Relaxed surfaces of PdMn3O12H8 (P-1)

Miller indices refer to the conventional cell with roughly a = 5.8 Å, b = 5.0 Å, c = 8.3 Å, alpha = 90.0°, beta = 90.0°, gamma = 90.0°. A slab's termination, or an adsorbate's site, needn't be the most stable one. Unless it was free, the lattice is the bulk crystal's, which may come from another functional.

A (001) slab (32 H, 12 Mn, 48 O and 4 Pd atoms), relaxed in r2SCAN+rVV10 with the first 48 atoms held:
96
Lattice="4.9883 0 0 -0.0221 11.5455 0 0 0 28.3809" pbc="T T F"
H 3.873 0.476 11.251
H 4.049 3.324 11.269
H 3.862 6.249 11.251
H 4.038 9.096 11.269
O 4.069 4.234 11.604
O 4.058 10.007 11.604
O 3.886 1.356 11.658
O 3.875 7.128 11.658
H 2.987 1.476 12.038
H 4.965 4.358 11.986
H 2.976 7.249 12.038
H 4.954 10.131 11.986
H 2.482 4.541 12.324
H 2.471 10.313 12.324
H 0.503 1.658 12.376
H 0.492 7.431 12.376
O 1.583 4.661 12.703
O 1.572 10.434 12.703
O 1.399 1.782 12.757
O 1.388 7.555 12.757
H 1.419 2.693 13.092
H 1.596 5.541 13.11
H 1.408 8.466 13.092
H 1.584 11.313 13.11
O 2.234 0.244 15.28
O 4.607 1.751 15.279
O 2.143 3.126 15.302
O 4.609 4.507 15.271
O 2.223 6.017 15.28
O 4.596 7.524 15.279
O 2.132 8.899 15.302
O 4.598 10.28 15.271
Pd 0.491 0.244 16.246
Mn 2.981 1.706 16.25
Mn 0.486 3.13 16.246
Mn 2.979 4.554 16.242
Pd 0.48 6.016 16.246
Mn 2.97 7.478 16.25
Mn 0.475 8.903 16.246
Mn 2.968 10.327 16.242
O 3.737 0.243 17.212
O 1.351 1.753 17.221
O 3.817 3.134 17.19
O 1.353 4.509 17.213
O 3.726 6.016 17.212
O 1.34 7.525 17.221
O 3.806 8.907 17.19
O 1.342 10.281 17.213
O 4.124 1.502 7.143
O 4.122 4.262 7.14
O 1.729 5.771 7.14
O 4.113 7.275 7.143
O 4.111 10.035 7.14
O 1.718 11.544 7.139
O 1.651 2.882 7.16
O 1.64 8.655 7.16
Mn 2.492 1.459 8.108
Mn -0.002 2.883 8.109
Mn 2.488 4.308 8.104
Pd -0.008 5.769 8.114
Mn 2.481 7.231 8.108
Mn -0.013 8.656 8.109
Mn 2.477 10.081 8.104
Pd -0.019 11.542 8.114
O 3.325 2.887 9.05
O 3.314 8.659 9.05
O 0.866 1.507 9.084
O 0.865 4.26 9.078
O 3.233 5.771 9.074
O 0.855 7.28 9.084
O 0.854 10.033 9.078
O 3.222 11.544 9.074
H 4.216 0.69 19.438
H 4.403 3.557 19.438
H 4.206 6.462 19.439
H 4.392 9.331 19.438
O 4.211 1.577 19.832
O 4.444 4.461 19.789
O 4.201 7.349 19.832
O 4.433 10.235 19.789
H 3.326 1.664 20.247
H 0.342 4.538 20.202
H 3.316 7.437 20.248
H 0.331 10.313 20.201
H 0.841 1.805 20.629
H 2.834 4.699 20.611
H 0.832 7.578 20.63
H 2.823 10.474 20.61
O 1.951 4.773 21.031
O 1.94 10.547 21.03
O 1.72 1.891 21.054
O 1.711 7.664 21.055
H 1.745 2.798 21.398
H 1.92 5.671 21.396
H 1.735 8.571 21.398
H 1.909 11.445 21.394

A (001) slab (48 H, 18 Mn, 72 O and 6 Pd atoms), relaxed in r2SCAN+rVV10 with the first 48 atoms held:
144
Lattice="4.9883 0 0 -0.0221 11.5455 0 0 0 36.5114" pbc="T T F"
O 2.234 0.244 15.28
O 4.607 1.751 15.279
O 2.143 3.126 15.302
O 4.609 4.507 15.271
O 2.223 6.017 15.28
O 4.596 7.524 15.279
O 2.132 8.899 15.302
O 4.598 10.28 15.271
Pd 0.491 0.244 16.246
Mn 2.981 1.706 16.25
Mn 0.486 3.13 16.246
Mn 2.979 4.554 16.242
Pd 0.48 6.016 16.246
Mn 2.97 7.478 16.25
Mn 0.475 8.903 16.246
Mn 2.968 10.327 16.242
O 3.737 0.243 17.212
O 1.351 1.753 17.221
O 3.817 3.134 17.19
O 1.353 4.509 17.213
O 3.726 6.016 17.212
O 1.34 7.525 17.221
O 3.806 8.907 17.19
O 1.342 10.281 17.213
H 4.365 0.719 19.381
H 4.541 3.567 19.4
H 4.354 6.492 19.381
H 4.53 9.34 19.4
O 4.561 4.478 19.735
O 4.55 10.251 19.735
O 4.377 1.599 19.789
O 4.366 7.372 19.789
H 0.469 4.602 20.116
H 0.457 10.375 20.116
H 3.478 1.72 20.168
H 3.467 7.492 20.168
H 0.995 1.902 20.506
H 2.973 4.784 20.454
H 0.984 7.675 20.506
H 2.962 10.557 20.454
O 2.074 4.904 20.833
O 2.063 10.677 20.833
O 1.891 2.026 20.887
O 1.88 7.799 20.887
H 2.098 0.011 21.241
H 1.911 2.937 21.222
H 2.087 5.784 21.241
H 1.9 8.709 21.222
O 4.124 1.502 7.143
O 4.122 4.262 7.14
O 1.729 5.771 7.14
O 4.113 7.275 7.143
O 4.111 10.035 7.14
O 1.718 11.544 7.139
O 1.651 2.882 7.16
O 1.64 8.655 7.16
Mn 2.492 1.459 8.108
Mn -0.002 2.883 8.109
Mn 2.488 4.308 8.104
Pd -0.008 5.769 8.114
Mn 2.481 7.231 8.108
Mn -0.013 8.656 8.109
Mn 2.477 10.081 8.104
Pd -0.019 11.542 8.114
O 3.325 2.887 9.05
O 3.314 8.659 9.05
O 0.866 1.507 9.084
O 0.865 4.26 9.078
O 3.233 5.771 9.074
O 0.855 7.28 9.084
O 0.854 10.033 9.078
O 3.222 11.544 9.074
H 3.873 0.476 11.251
H 4.049 3.324 11.269
H 3.862 6.249 11.251
H 4.038 9.096 11.269
O 4.069 4.234 11.604
O 4.058 10.007 11.604
O 3.886 1.356 11.658
O 3.875 7.128 11.658
H 2.987 1.476 12.038
H 4.965 4.358 11.986
H 2.976 7.249 12.038
H 4.954 10.131 11.986
H 2.482 4.541 12.324
H 2.471 10.313 12.324
H 0.503 1.658 12.376
H 0.492 7.431 12.376
O 1.583 4.661 12.703
O 1.572 10.434 12.703
O 1.399 1.782 12.757
O 1.388 7.555 12.757
H 1.419 2.693 13.092
H 1.596 5.541 13.11
H 1.408 8.466 13.092
H 1.584 11.313 13.11
O 2.726 0.488 23.411
O 0.11 1.995 23.41
O 2.635 3.37 23.433
O 0.112 4.751 23.401
O 2.715 6.261 23.411
O 0.099 7.768 23.41
O 2.624 9.143 23.433
O 0.101 10.524 23.401
Pd 0.983 0.487 24.376
Mn 3.473 1.949 24.38
Mn 0.977 3.374 24.376
Mn 3.47 4.798 24.372
Pd 0.972 6.26 24.376
Mn 3.462 7.722 24.38
Mn 0.966 9.146 24.376
Mn 3.459 10.571 24.372
O 4.228 0.487 25.342
O 4.308 3.378 25.32
O 1.844 4.752 25.343
O 4.217 6.26 25.342
O 4.297 9.15 25.32
O 1.833 10.525 25.343
O 1.842 1.996 25.352
O 1.831 7.769 25.352
H 4.707 0.933 27.568
H 4.894 3.8 27.569
H 4.697 6.706 27.569
H 4.883 9.574 27.568
O 4.936 4.704 27.92
O 4.925 10.478 27.919
O 4.702 1.82 27.962
O 4.693 7.593 27.963
H 0.834 4.782 28.332
H 0.823 10.557 28.331
H 3.817 1.908 28.377
H 3.808 7.681 28.378
H 3.325 4.943 28.742
H 3.314 10.718 28.741
H 1.332 2.049 28.76
H 1.323 7.821 28.761
O 2.212 2.134 29.184
O 2.442 5.016 29.161
O 2.203 7.908 29.185
O 2.431 10.791 29.16
H 2.422 0.144 29.525
H 2.236 3.041 29.528
H 2.412 5.914 29.526
H 2.227 8.815 29.528
